Relaxed structures: BiPt on amorphous SiO2

The learned potential PET-MAD made the oxide and the electrode by melting and quenching. DFT then relaxed the atoms toward forces of 0.1 eV/Å.

A periodic stack of oxide and electrode (Bi24O68Pt24Si34), relaxed in r2SCAN:
150
Lattice="10.5 0 0 0 10.5 0 0 0 26.283" pbc="T T T"
Si 6.017 2.087 0.096
Si 2.867 8.319 0.18
O 2.394 6.767 0.296
O 7.152 8.695 0.258
O 4.596 2.761 0.422
Si 5.683 9.443 0.407
O 9.635 9.841 0.397
O 8.921 4.2 0.624
Si 3.397 3.576 1.13
Si 8.537 8.92 1.12
O 7.088 2.391 1.261
O 2.462 9.274 1.433
O 9.339 7.593 1.669
Si 8.434 3.113 1.8
O 2.392 2.618 1.95
O 5.331 9.589 1.971
O 9.535 1.958 2.172
O 4.028 4.655 2.179
O 7.999 9.67 2.439
Si 2.204 9.866 2.946
O 0.625 10.367 2.947
Si 6.496 9.767 3.038
O 8.039 3.784 3.241
Si 9.636 7.216 3.215
Si 10.202 1.144 3.443
O 2.983 0.704 3.505
Si 2.358 2.229 3.523
O 6.462 0.708 3.738
O 0.332 6.141 3.676
Si 4.156 4.631 3.804
O 8.259 6.717 3.914
O 2.799 8.657 3.876
O 6.265 8.551 4.046
O 0.832 2.146 4.088
O 3.173 3.406 4.314
O 5.645 4.216 4.251
O 10.267 8.327 4.293
O 3.831 6.133 4.362
O 9.034 0.76 4.542
Si 7.161 3.81 4.624
Si 7.457 0.867 5.02
Si 3.353 7.578 4.963
Si 0.468 7.047 5.098
O 7.221 2.404 5.468
Si 8.232 6.429 5.53
Si 6.193 8.63 5.649
O 7.734 4.905 5.675
O 1.933 7.218 5.756
O 4.58 8.239 5.876
O 6.884 10.127 6.001
O 9.773 6.56 6.12
O 7.181 7.469 6.233
Bi 4.488 3.363 8.22
Bi 3.361 0.33 8.616
Bi 1.64 5.293 8.895
Bi 8.323 5.212 9.543
Bi 5.581 7.554 9.509
Pt 2.204 2.68 9.62
Bi 6.895 0.883 9.672
Bi 10.354 1.183 9.715
Pt 4.127 5.315 10.19
Pt 6.309 3.506 10.297
Pt 10.41 3.883 10.689
Pt 3.205 7.832 10.72
Bi 0.079 8.181 10.877
Pt 4.783 10.034 10.868
Pt 1.944 10.162 10.894
Pt 7.804 7.324 11.288
Bi 4.112 2.212 11.494
Pt 8.426 2.272 11.547
Pt 1.58 5.887 11.596
Pt 7.285 9.887 11.997
Pt 1.082 1.916 12.26
Bi 5.96 5.457 12.31
Bi 9.481 5.544 12.779
Pt 5.379 8.109 12.776
Bi 9.505 0.504 13.461
Pt 9.395 8.257 13.455
Bi 2.815 7.391 13.572
Bi 2.172 4.055 13.7
Bi 2.464 0.073 13.818
Pt 7.566 3.824 13.82
Bi 6.381 1.26 13.939
Pt 4.794 3.639 14.43
Pt 0.86 1.999 15.183
Bi 6.232 7.647 15.285
Pt 0.975 8.667 15.331
Pt 4.67 10.151 15.49
Pt 1.122 5.852 15.566
Pt 8.674 5.894 15.557
Pt 3.935 5.984 15.73
Pt 8.536 1.857 15.772
Pt 8.526 9.04 15.954
Bi 3.462 2.117 16.291
Bi 6.719 4.043 16.448
Bi 10.176 3.859 16.898
Bi 3.163 8.254 16.977
Bi 10.457 0.207 17.073
Bi 6.774 0.235 17.177
Bi 10.096 7.31 17.403
O 3.959 0.027 20.084
O 3.954 2.882 20.264
O 5.26 5.376 20.284
O 8.466 1.232 20.405
O 5.613 8.134 20.429
O 0.059 9.915 20.58
O 6.426 3.087 20.839
Si 5.132 9.654 20.848
O 6.233 0.362 20.935
Si 3.569 1.431 20.887
O 1.96 1.362 21.026
Si 5.019 3.908 20.979
Si 7.129 1.699 21.225
Si 5.534 6.686 21.244
Si 9.221 0.086 21.277
Si 0.997 0.251 21.669
O 8.161 9.54 21.937
O 6.842 6.244 22.182
O 4.256 6.748 22.261
O 4.564 9.38 22.348
O 10.166 0.889 22.385
O 4.314 1.427 22.362
O 4.482 4.207 22.505
O 7.678 1.942 22.746
O 1.792 9.847 22.735
Si 4.72 0.16 23.324
Si 4.194 5.568 23.384
Si 7.552 9.44 23.462
Si 6.908 6.44 23.843
O 6.303 10.497 23.758
O 6.892 8.05 23.877
Si 8.022 2.435 24.247
O 2.776 5.629 24.169
O 9.024 3.706 24.252
O 8.934 9.577 24.28
Si 2.044 10.101 24.317
O 5.492 5.804 24.375
O 3.555 0.224 24.466
O 8.143 5.955 24.818
O 0.784 0.434 24.922
O 6.599 2.711 24.991
O 2.055 8.721 25.121
O 8.814 1.409 25.221
Si 9.727 0.092 25.252
Si 9.243 4.844 25.398
O 0.288 5.433 25.381
Si 1.928 5.551 25.579
O 4.466 8.535 26.118
O 5.805 0.485 26.216
O 2.465 4.214 26.279

A periodic stack of oxide and electrode (Bi24O68Pt24Si34), relaxed in r2SCAN:
150
Lattice="10.5 0 0 0 10.5 0 0 0 26.9558" pbc="T T T"
O 1.143 6.774 0.092
O 3.346 0.903 0.232
O 2.383 4.463 0.742
O 5.006 9.466 0.991
Si 6.396 8.667 1.142
O 9.745 8.436 1.192
Si 0.227 7.163 1.383
Si 3.956 0.092 1.466
O 7.545 9.74 1.494
O 9.886 5.794 1.638
O 9.775 0.471 2.082
O 1.4 2.221 2.06
Si 9.011 9.544 2.143
O 2.697 9.776 2.082
Si 2.143 3.688 2.17
O 6.231 7.52 2.307
O 4.684 1.201 2.402
O 9.597 3.193 2.526
O 1.146 7.641 2.644
Si 10.452 1.8 2.724
Si 10.074 4.721 2.844
O 3.526 3.458 2.967
O 3.671 7.457 2.994
O 1.182 4.612 3.099
Si 2.433 8.512 3.058
Si 5.156 7.849 3.471
Si 4.259 2.167 3.62
O 8.777 8.963 3.649
O 5.267 9.48 3.787
O 9.347 5.445 4.058
O 0.174 1.354 4.283
O 5.497 2.777 4.49
O 2.306 9.189 4.526
O 3.306 1.292 4.592
O 8.23 2.794 4.745
O 6.964 5.048 5.128
O 5.414 7.508 5.062
Si 6.767 3.409 5.218
Si 8.536 8.857 5.258
Si 8.489 5.654 5.396
Si 5.528 9.148 5.397
Si 2.884 10.446 5.395
O 8.564 7.266 5.714
Si 0.06 0.717 5.775
O 7.081 9.472 5.752
O 9.679 9.841 5.885
O 4.268 9.897 6.141
O 1.585 0.398 6.286
Si 8.744 3.008 6.322
O 9.187 4.597 6.48
O 9.838 1.884 6.702
O 7.135 2.975 6.801
Bi 5.482 6.821 8.469
Bi 5.114 9.78 9.366
Bi 1.873 9.647 9.629
Bi 8.08 5.685 9.991
Bi 0.93 2.54 10.063
Bi 6.828 2.265 10.198
Bi 0.899 6.693 10.547
Pt 3.747 7.59 10.502
Pt 6.84 8.011 10.611
Bi 8.998 9.813 10.697
Bi 4.069 4.838 10.804
Pt 9.148 3.032 11.284
Pt 6.272 10.437 11.844
Pt 1.423 0.513 11.902
Pt 6.649 4.344 11.988
Pt 1.167 4.398 12.074
Pt 9.145 7.415 12.112
Bi 3.659 9.391 12.658
Pt 2.604 6.622 12.852
Bi 9.553 1.069 13.336
Bi 2.774 2.503 13.258
Bi 9.175 4.842 13.332
Bi 6.066 2.052 13.57
Bi 7.051 8.402 13.653
Bi 4.932 5.299 14.004
Bi 0.526 8.089 13.989
Pt 1.434 0.16 14.625
Pt 4.523 7.861 14.661
Pt 2.068 4.76 14.776
Pt 7.546 0.213 15.165
Pt 8.291 2.792 15.367
Pt 2.922 1.991 15.905
Pt 5.465 3.285 16.041
Pt 10.13 4.707 15.954
Pt 8.04 6.511 16.218
Pt 3.427 9.822 16.248
Pt 9.872 9.867 16.273
Pt 2.682 7.036 16.44
Pt 6.363 8.644 16.439
Pt 0.072 7.161 16.562
Bi 0.221 2.093 16.71
Pt 5.393 6.042 16.721
Bi 5.507 0.793 17.14
Bi 3.172 4.38 17.339
Bi 7.518 4.277 17.572
Bi 1.434 9.227 17.937
Bi 8.479 8.454 18.097
Bi 4.509 8.038 18.319
O 10.463 3.746 19.823
O 2.272 2.623 20.575
O 4.755 1.481 20.82
O 5.9 6.191 20.84
Si 0.684 2.664 20.866
O 0.1 1.147 20.957
Si 10.005 4.696 21.112
O 8.386 4.784 21.108
O 10.338 8.866 21.062
Si 3.697 2.67 21.309
O 4.356 4.126 21.315
O 0.052 6.21 21.406
Si 7.331 5.905 21.626
O 8.192 7.272 21.729
Si 9.796 7.565 21.899
Si 10.497 10.301 21.862
Si 5.065 5.382 22.036
O 0.261 3.643 22.139
Si 4.687 0.831 22.335
O 3.974 9.883 22.459
O 3.607 2.012 22.817
O 1.341 10.183 22.762
O 9.13 10.319 22.769
O 6.489 5.205 22.881
O 3.944 6.061 22.957
O 6.056 0.925 23.185
O 9.953 7.988 23.49
Si 2.693 9.648 23.464
O 2.597 8.085 23.863
Si 8.993 9.228 23.998
O 7.55 8.53 24.23
O 10.165 2.175 24.273
Si 3.633 6.913 24.307
O 5.035 7.61 24.746
Si 6.143 1.042 24.817
O 3.002 10.489 24.796
O 7.613 1.606 25.238
Si 6.284 8.503 25.246
Si 9.22 1.313 25.339
O 4.85 1.894 25.318
O 9.398 10.174 25.272
O 2.138 2.368 25.441
O 2.972 5.938 25.437
O 5.897 10.063 25.416
Si 0.59 2.824 25.502
Si 3.343 1.317 25.65
O 0.705 4.441 25.707
Si 1.811 5.399 26.468
O 10.072 2.025 26.583
O 6.721 7.934 26.695

A periodic stack of oxide and electrode (Bi24O68Pt24Si34), relaxed in r2SCAN:
150
Lattice="10.5 0 0 0 10.5 0 0 0 27.1991" pbc="T T T"
Si 2.216 6.312 0.119
Si 0.746 0.043 0.255
O 10.355 3.115 0.455
O 0.123 9.088 0.504
Si 10.012 7.603 0.55
O 0.694 6.492 0.678
O 5.823 9.364 1.026
O 3.074 5.432 1.205
Si 3.193 3.795 1.294
O 0.709 0.929 1.614
O 8.911 7.605 1.718
Si 0.454 2.523 1.861
O 4.484 3.176 2.048
O 1.875 3.266 2.083
O 6.374 1.239 2.339
Si 6.092 10.113 2.418
Si 5.53 2.458 3.06
O 9.923 2.738 3.099
O 7.375 9.326 3.112
O 4.6 10.004 3.092
Si 8.505 8.125 3.182
O 6.364 3.672 3.74
O 9.932 8.462 3.938
O 7.938 6.828 3.963
Si 3.852 0.4 4.22
O 2.357 1.106 4.19
O 4.825 1.701 4.329
Si 9.634 3.166 4.654
O 9.677 4.802 4.689
O 3.797 5.754 5.082
Si 8.639 5.98 5.158
O 1.414 6.808 5.22
O 8.136 2.826 5.304
Si 6.778 3.832 5.316
Si 0.176 7.884 5.283
O 3.688 9.809 5.397
O 0.334 2.415 5.485
Si 1.87 1.859 5.588
O 2.84 3.144 5.826
O 7.388 5.239 5.854
O 0.844 9.201 5.941
Si 3.828 4.41 6.085
Si 2.774 6.599 6.125
O 9.485 7.054 6.053
O 5.359 3.79 6.174
Si 2.387 9.567 6.355
O 2.084 0.682 6.744
O 2.922 8.058 6.893
O 3.007 5.351 7.223
Bi 8.549 1.61 8.402
Bi 1.037 2.314 9.359
Bi 4.471 1.016 9.921
Bi 7.728 9.296 9.867
Bi 6.714 4.19 10.007
Pt 10.042 0.17 10.234
Bi 1.752 9.102 10.188
Bi 10.406 5.818 10.29
Bi 4.827 7.37 10.549
Pt 9.191 3.269 10.63
Pt 7.072 1.478 10.74
Bi 3.765 3.973 11.441
Pt 2.379 6.578 11.405
Pt 2.129 1.041 11.596
Pt 9.771 8.252 11.553
Pt 5.598 9.752 11.728
Pt 1.127 3.69 11.866
Pt 5.985 5.586 12.345
Bi 10.031 1.409 12.675
Pt 3.128 9.1 12.723
Pt 0.229 6.064 13.036
Bi 7.442 8.072 13.032
Bi 8.427 4.617 13.123
Bi 6.405 1.469 13.401
Bi 3.946 6.678 13.899
Pt 4.669 3.552 13.979
Bi 0.719 8.648 13.992
Bi 3.048 1.133 14.17
Pt 5.033 9.786 14.648
Bi 1.279 4.114 14.756
Pt 6.835 6.107 15.01
Pt 9.33 10.374 14.951
Pt 7.101 3.491 15.334
Pt 7.33 8.712 15.757
Pt 0.948 6.597 15.882
Pt 7.072 0.849 16.018
Pt 0.84 1.584 15.976
Pt 2.69 9.377 16.221
Pt 3.338 5.088 16.304
Pt 4.906 7.586 16.358
Pt 4.806 2.648 16.537
Bi 8.9 6.702 16.746
Bi 8.995 2.579 16.966
Bi 0.157 9.706 17.224
Bi 4.906 0.044 17.49
Bi 5.912 5.102 17.45
Bi 2.49 2.913 17.795
Bi 2.654 7.23 17.917
O 7.328 2.36 20.005
O 9.735 3.59 20.277
O 9.863 0.913 20.481
Si 8.892 2.232 20.613
O 10.391 8.716 20.716
O 0.46 5.965 20.951
O 5.762 0.903 21.539
Si 10.145 4.622 21.451
Si 10.133 10.143 21.497
Si 6.696 2.242 21.551
Si 0.459 7.464 21.621
O 8.251 2.24 22.132
O 1.935 7.906 22.15
O 8.826 5.19 22.24
O 8.753 10.03 22.328
O 0.977 10.313 22.446
O 5.859 3.298 22.489
O 3.683 9.862 22.516
O 0.444 3.713 22.553
Si 5.048 0.173 22.822
O 9.969 7.42 22.911
Si 2.203 9.315 22.94
O 6.259 9.714 23.376
Si 9.194 6.132 23.517
Si 7.842 10.086 23.646
O 4.632 1.398 23.819
Si 5.198 2.929 23.949
Si 0.282 3.828 24.172
O 7.842 1.039 24.332
O 7.88 6.573 24.333
O 4.087 3.992 24.428
O 10.293 5.356 24.431
O 2.163 9.057 24.55
O 8.502 9.092 24.717
O 1.66 3.326 24.821
O 9.695 2.942 24.96
O 6.252 2.891 25.177
Si 8.02 7.748 25.447
Si 2.907 4.031 25.54
Si 7.111 1.612 25.652
O 4.415 9.305 25.835
O 2.41 5.524 25.908
Si 2.848 9.107 26.03
O 6.645 8.1 26.183
O 6.297 0.387 26.267
O 10.392 0.83 26.333
Si 9.684 2.282 26.431
O 9.192 7.254 26.416
Si 5.804 9.41 26.626
O 8.127 2.101 26.796
O 3.27 3.28 26.938
O 2.244 10.344 26.882
O 2.711 7.799 26.97

A periodic stack of oxide and electrode (Bi24O68Pt24Si34), relaxed in r2SCAN:
150
Lattice="10.5 0 0 0 10.5 0 0 0 26.0037" pbc="T T T"
O 6.256 4.929 0.248
Si 7.532 3.934 0.278
Si 4.719 5.351 0.556
O 0.298 2.755 0.74
O 8.896 4.67 0.743
O 2.853 1.992 0.811
O 8.831 9.48 1.164
O 7.317 2.716 1.332
O 0.894 5.272 1.323
Si 10.252 4.124 1.429
O 4.567 6.744 1.38
Si 3.562 8.011 1.396
O 4.098 4.212 1.511
O 2.112 7.553 1.948
Si 3.715 2.72 1.959
O 9.953 7.309 2.115
O 5.052 1.839 2.158
Si 0.889 6.574 2.297
O 4.158 9.174 2.339
Si 9.309 8.73 2.518
Si 6.54 2.23 2.669
O 9.972 3.92 3.022
O 2.769 2.848 3.262
O 7.386 1.056 3.449
O 7.973 8.67 3.427
O 10.474 9.442 3.392
O 6.33 3.408 3.783
O 0.924 5.998 3.824
O 7.231 6.149 3.781
O 0.643 1.33 3.944
Si 4.441 9.36 3.905
O 4.876 0.368 4.312
Si 0.069 4.704 4.325
Si 7.042 7.705 4.301
Si 1.784 2.374 4.438
O 5.545 8.27 4.367
Si 0.122 10.459 4.638
O 3.053 9.234 4.733
Si 7.819 0.898 5.038
O 1.061 3.673 5.092
O 9.17 0.117 5.288
O 9.338 5.17 5.27
Si 7.834 5.753 5.278
Si 6.551 3.272 5.392
O 2.641 1.512 5.496
O 7.926 2.422 5.593
O 7.666 7.309 5.794
Si 2.669 10.399 5.829
Si 5.196 0.766 5.878
O 1.071 10.055 5.917
O 6.707 0.167 5.995
O 5.33 2.392 6.03
O 6.806 4.732 6.017
O 4.047 0.001 6.766
Bi 9.911 3.164 8.505
Bi 10.17 6.611 9.062
Bi 2.465 7.969 9.096
Bi 8.695 10.248 9.208
Bi 6.494 5.83 9.38
Bi 5.458 1.94 9.68
Bi 1.981 0.679 9.807
Pt 7.718 3.437 9.98
Pt 8.103 7.847 10.333
Bi 2.5 4.507 10.548
Pt 4.188 6.609 10.748
Pt 0.213 9.053 10.705
Pt 10.109 1.603 10.76
Pt 10.246 4.462 10.86
Pt 7.311 1.045 11.439
Pt 5.326 4.074 11.444
Bi 5.821 9.102 11.358
Pt 2.898 9.002 11.638
Pt 3.473 2.071 11.666
Pt 6.61 6.294 12.197
Bi 9.504 6.588 12.462
Bi 7.892 3.612 12.805
Bi 9.527 10.353 12.866
Bi 1.072 2.354 13.113
Pt 1.37 5.133 13.089
Pt 5.581 2 13.352
Bi 3.581 6.859 13.478
Pt 0.989 8.136 13.542
Bi 3.438 0.105 13.758
Pt 3.802 4.016 13.79
Pt 6.855 10.25 13.867
Bi 6.905 7.534 14.577
Pt 9.996 3.857 14.81
Pt 6.014 5.035 15.129
Pt 9.135 8.882 15.138
Pt 0.985 10.303 15.224
Pt 10.356 6.456 15.433
Pt 7.627 2.464 15.513
Pt 4.905 9.132 15.631
Bi 4.926 2.663 15.934
Bi 2.064 4.877 15.921
Pt 2.383 7.739 15.949
Bi 10.125 1.748 16.543
Bi 7.253 10.417 16.599
Bi 8.271 5 16.672
Bi 4.767 6.733 17.042
Bi 2.944 10.208 17.139
Bi 0.073 8.414 17.373
O 4.931 3.913 19.054
O 2.606 2.201 19.988
O 7.475 3.155 20.071
O 10.313 3.2 20.133
Si 3.706 3.463 20.104
Si 6.059 3.956 20.306
O 2.405 4.495 20.285
O 9.022 0.972 20.553
Si 1.393 3.201 20.597
Si 8.879 2.59 20.724
O 10.441 9.067 20.691
O 6.415 5.472 20.788
O 8.609 6.925 20.936
O 4.873 3.318 21.297
Si 9.729 10.357 21.476
Si 9.575 8.015 21.63
Si 7.373 6.293 21.807
O 1.304 2.95 22.195
O 8.699 2.853 22.308
O 8.734 9.309 22.278
O 0.205 0.555 22.561
O 6.733 7.559 22.586
O 10.412 7.223 22.764
O 7.903 5.278 22.938
O 2.215 5.176 23.018
Si 1.243 3.959 23.44
Si 8.662 3.964 23.481
O 3.344 7.444 23.542
O 5.084 9.426 23.686
O 10.206 4.337 23.794
Si 6.401 8.428 23.911
Si 0.474 0.085 24.095
O 1.131 9.114 24.067
Si 2.734 6.109 24.214
Si 0.394 7.682 24.253
Si 4.215 8.343 24.556
O 7.858 3.408 24.769
O 1.918 3.468 24.811
O 7.447 9.209 24.819
O 9.591 0.062 24.92
O 1.439 1.025 24.929
O 5.565 7.454 24.931
O 1.37 6.616 24.953
O 3.789 5.441 25.228
O 9.627 7.901 25.221
Si 8.855 9.286 25.568
Si 1.601 2.307 25.874
O 3.421 8.676 25.918

A periodic stack of oxide and electrode (Bi24O68Pt24Si34), relaxed in r2SCAN:
150
Lattice="10.5 0 0 0 10.5 0 0 0 26.8308" pbc="T T T"
Si 1.456 6.559 0.167
O 2.096 2.28 0.374
Si 1.151 3.617 0.55
O 5.347 8.514 0.611
O 8.121 10.08 0.662
O 1.669 5.107 0.872
O 1.636 10.215 0.883
O 0.993 7.663 1.268
Si 6.351 5.593 1.428
O 4.862 6.199 1.645
O 7.594 6.701 1.588
O 0.077 3.355 1.751
Si 4.691 7.811 1.9
Si 1.721 8.966 1.921
Si 8.225 0.059 2.173
O 7.099 1.274 2.212
O 3.23 8.437 2.182
O 9.713 0.629 2.49
O 6.928 4.769 2.756
Si 8.064 5.975 3.004
O 9.59 5.459 3.063
Si 10.383 4.053 3.205
O 5.556 8.079 3.211
O 7.942 9.345 3.231
O 1.041 9.497 3.315
Si 6.299 1.529 3.569
Si 0.308 0.416 3.683
O 1.504 1.543 3.857
O 4.934 2.347 3.898
O 1.344 4.162 3.945
Si 6.891 8.369 4.047
O 5.898 0.044 4.09
O 9.511 3.115 4.187
O 7.743 6.976 4.229
O 7.356 2.069 4.655
Si 1.702 2.851 4.855
O 9.928 0.631 5.064
Si 4.498 2.188 5.495
Si 9.714 2.203 5.531
O 3.123 2.974 5.589
O 6.304 8.698 5.579
Si 5.778 10.228 5.691
O 4.386 0.591 5.966
O 0.653 2.7 6.09
Si 7.118 2.039 6.263
O 5.694 2.827 6.45
O 6.858 0.482 6.658
O 8.609 2.471 6.714
Bi 9.867 7.481 8.865
Bi 7.534 4.93 9.213
Bi 6.367 7.997 9.369
Bi 8.741 0.394 9.641
Bi 2.912 6.286 9.704
Bi 0.177 3.623 9.82
Bi 2.217 10.438 9.863
Bi 4.744 2.932 10.455
Pt 8.184 2.761 10.802
Pt 5.41 5.809 10.814
Pt 4.02 8.537 10.766
Pt 9.603 5.863 10.966
Pt 1.162 7.889 10.954
Pt 6.355 10.218 10.969
Pt 8.567 8.511 11.067
Pt 1.839 2.256 11.496
Pt 0.135 10.42 11.601
Pt 4.049 0.596 11.861
Pt 3.138 4.631 12.02
Bi 7.442 4.958 12.526
Pt 6.317 2.117 12.659
Pt 8.217 0.133 12.857
Bi 9.96 2.235 12.973
Bi 0.915 5.886 13.056
Bi 2.254 9.363 13.281
Bi 4.49 6.527 13.679
Bi 3.844 2.646 13.879
Bi 8.574 8.088 13.972
Bi 5.681 10.004 13.982
Pt 1.306 3.522 14.494
Pt 10.426 10.234 14.551
Pt 6.94 6.063 15.21
Bi 7.076 3.206 15.295
Pt 9.472 4.729 15.403
Pt 0.295 7.31 15.393
Pt 2.19 1.051 15.542
Pt 8.13 0.651 15.565
Pt 2.98 7.839 15.654
Pt 4.646 4.515 15.836
Pt 6.956 8.697 16.304
Pt 4.332 10.042 16.389
Bi 10.287 2.217 16.523
Bi 1.949 5.324 16.523
Bi 1.116 9.448 16.98
Bi 8.767 6.732 17.187
Bi 5.088 7.011 17.239
Bi 3.879 2.23 17.333
Bi 6.591 0.471 17.754
O 9.538 4.725 19.575
O 1.425 6.085 19.924
O 1.492 3.345 19.97
Si 0.592 4.684 20.187
O 2.663 0.913 20.913
O 2.686 8.546 20.956
Si 8.958 5.067 21.113
Si 2.117 6.982 21.144
Si 1.767 2.281 21.195
O 8.847 6.682 21.246
O 9.795 9.123 21.268
O 0.273 1.549 21.379
O 7.623 4.35 21.671
O 10.433 4.626 21.737
O 3.261 5.928 21.653
Si 2.564 9.997 21.77
Si 10.258 0.071 21.929
Si 9.846 7.678 22.057
O 0.885 7.185 22.155
O 2.555 3.308 22.29
O 5.066 4.112 22.528
Si 3.513 4.635 22.638
O 1.15 10.057 22.611
O 8.866 0.394 22.664
Si 6.634 3.834 22.879
O 3.626 10.176 22.978
O 6.977 2.249 23.134
O 9.384 7.553 23.602
Si 8.265 1.444 23.709
O 9.48 2.483 24.043
O 3.27 5.388 24.098
O 6.99 4.606 24.245
O 2.732 8.166 24.276
Si 3.193 9.74 24.486
Si 3.46 6.817 24.876
O 8.001 0.612 25.075
O 5.035 7.186 25.056
O 2.158 0.268 25.236
Si 9.564 7.271 25.183
O 6.99 8.799 25.438
O 4.534 9.772 25.375
Si 9.797 2.709 25.61
Si 7.626 4.783 25.715
O 8.482 6.156 25.665
O 0.467 6.656 25.721
Si 5.475 8.545 25.84
O 9.488 8.788 25.779
O 0.469 3.772 25.907
Si 8.192 9.744 25.94
O 8.452 3.443 26.176
O 10.406 1.303 26.252
O 2.935 6.804 26.406
Si 1.47 0.87 26.595
O 6.438 4.891 26.818

A periodic stack of oxide and electrode (Bi24O68Pt24Si34), relaxed in r2SCAN:
150
Lattice="10.5 0 0 0 10.5 0 0 0 24.9899" pbc="T T T"
Si 6.602 5.603 0.302
Si 3.855 6.732 0.43
O 8.993 3.366 0.495
O 2.988 5.4 0.819
O 5.399 0.094 0.904
Si 4.055 1.04 0.929
O 5.364 6.424 0.875
Si 0.36 7.893 0.94
O 7.987 0.248 0.986
O 0.628 6.3 1.047
O 9.243 8.068 0.995
O 2.766 0.125 1.248
O 3.414 8.05 1.226
O 0.935 3.622 1.295
O 7.786 5.766 1.403
Si 1.579 5.109 1.563
Si 9.946 3.117 1.779
Si 8.405 7.123 2.012
Si 2.682 9.225 2.035
O 4.156 2.188 2.085
O 1.123 8.748 2.111
O 9.807 1.557 2.309
Si 8.312 0.859 2.443
O 7.361 2.136 2.696
O 7.206 7.964 2.691
O 9.459 4.095 2.971
O 9.534 6.83 3.121
O 1.681 5.152 3.182
O 5.666 4.002 3.423
O 3.471 9.555 3.433
Si 4.468 2.836 3.554
O 7.965 10.279 3.629
O 3.45 7.053 3.877
Si 6.769 2.892 3.994
Si 7.308 8.825 4.056
O 3.093 3.246 4.306
Si 4.135 8.467 4.449
O 5.501 1.935 4.515
Si 9.447 4.114 4.588
Si 1.883 4.303 4.553
O 5.746 8.762 4.629
Si 9.659 7.066 4.703
O 8.035 3.317 4.949
O 0.465 3.578 4.979
O 0.717 7.485 5.013
Si 2.304 7.032 5.115
O 8.441 8.13 5.05
O 9.323 5.577 5.285
O 2.272 5.476 5.629
O 3.184 8.283 5.823
Bi 9.287 6.448 8.505
Bi 0.464 9.685 8.527
Bi 3.507 6.97 8.575
Bi 5.233 0.555 8.847
Bi 1.92 2.684 8.79
Bi 9.133 2.518 9.219
Bi 6.521 7.67 9.611
Pt 1.097 7.189 9.772
Pt 2.834 9.351 9.934
Pt 4.35 2.96 9.989
Pt 2.521 4.939 10.123
Pt 7.72 0.35 10.177
Pt 7.596 4.955 10.168
Pt 10.382 4.762 10.291
Pt 9.148 8.6 10.298
Pt 0.686 1.015 10.548
Pt 5.044 5.553 10.64
Bi 6.694 2.561 11.313
Pt 5.4 9.749 11.305
Bi 3.267 1.047 11.594
Bi 3.747 7.693 12.056
Pt 10.168 2.763 12.314
Pt 9.364 0.129 12.39
Bi 0.524 8.23 12.36
Bi 8.828 5.347 12.734
Bi 7.472 8.616 12.747
Bi 1.8 4.565 12.787
Bi 5.38 4.993 13.411
Pt 7.833 2.017 13.731
Pt 4.828 9.284 14.027
Bi 1.343 1.731 14.275
Pt 0.353 9.754 14.599
Bi 5.439 1.345 14.79
Pt 3.622 3.373 14.767
Pt 2.497 6.433 14.79
Pt 10.383 6.916 14.804
Pt 10.351 4.098 14.894
Pt 7.512 4.381 15.032
Pt 8.069 10.088 15.047
Pt 5.017 6.881 15.367
Pt 7.704 7.18 15.379
Bi 2.719 8.915 15.822
Bi 8.929 2.069 16.242
Bi 1.979 4.563 16.631
Bi 6.019 9.162 16.61
Bi 5.291 4.567 16.728
Bi 9.615 8.755 16.813
Bi 9.084 5.424 17.027
O 7.578 0.134 19.243
O 9.445 2.008 19.53
O 1.816 2.309 19.663
O 6.724 7.775 19.677
O 4.444 3.021 19.91
O 7 2.803 19.95
Si 7.982 1.519 20.087
Si 7.101 9.301 20.112
O 1.41 6.193 20.188
Si 0.307 2.375 20.321
O 5.877 5.248 20.358
Si 5.775 3.636 20.62
Si 3.088 2.609 20.678
O 0.133 3.896 20.926
Si 6.52 6.649 20.899
O 6.042 10.002 21.188
Si 1.356 4.917 21.268
O 8.245 9.124 21.307
O 0.396 1.215 21.421
O 3.15 7.809 21.407
O 2.64 3.956 21.48
O 7.959 6.199 21.532
Si 1.656 7.234 21.458
O 7.971 1.146 21.699
O 3.416 1.398 21.709
O 0.698 8.484 21.812
O 5.604 7.433 22
O 5.612 3.373 22.234
Si 7.366 10.2 22.198
O 1.392 5.984 22.523
Si 4.218 8.057 22.596
Si 0.329 1.014 22.998
Si 3.318 0.6 23.12
O 7.988 3.41 23.058
Si 8.524 6.283 23.056
O 4.054 9.635 23.062
Si 10.399 8.728 23.209
O 9.201 7.696 23.296
O 9.837 10.263 23.321
O 1.752 0.455 23.481
O 9.612 5.152 23.547
O 10.444 2.464 23.607
Si 6.488 3.17 23.58
O 7.029 9.831 23.728
O 3.83 7.104 23.849
Si 9.328 3.597 23.917
O 7.194 6.266 23.957
O 6.505 1.71 24.217
O 3.873 1.517 24.366
O 0.861 8.442 24.49
O 6.108 4.132 24.833
Si 6.725 0.326 24.983
